Relaxed structures: Sn2Sb2STe4

In Sn2Sb2STe4, a fraction x of the Sb atoms was replaced by As. Every composition used one cell of 18 atoms with 4 of these sites, and the atoms and the lattice relaxed.

Sn2Sb2STe4 (C2/m), relaxed in rev-vdW-DF2 (VASP):
{"group": "C2/m", "cell": {"a": 7.473, "b": 4.315, "c": 17.154, "beta": 90.03}, "sites": [["S", "2a", 0, 0, 0], ["Sb", "4i", 0.0004, 0, 0.6799], ["Sn", "4i", 0.1678, 0.5, 0.9084], ["Te", "4i", 0.1663, 0.5, 0.5803], ["Te", "4i", 0.1669, 0.5, 0.2033]]}

Sn2As2STe4 (C2/m), relaxed in rev-vdW-DF2 (VASP):
{"group": "C2/m", "cell": {"a": 7.243, "b": 4.177, "c": 16.775, "beta": 90.06}, "sites": [["As", "4i", 0.0006, 0, 0.6741], ["S", "2a", 0, 0, 0], ["Sn", "4i", 0.1676, 0.5, 0.9017], ["Te", "4i", 0.1662, 0.5, 0.5822], ["Te", "4i", 0.1671, 0.5, 0.2164]]}
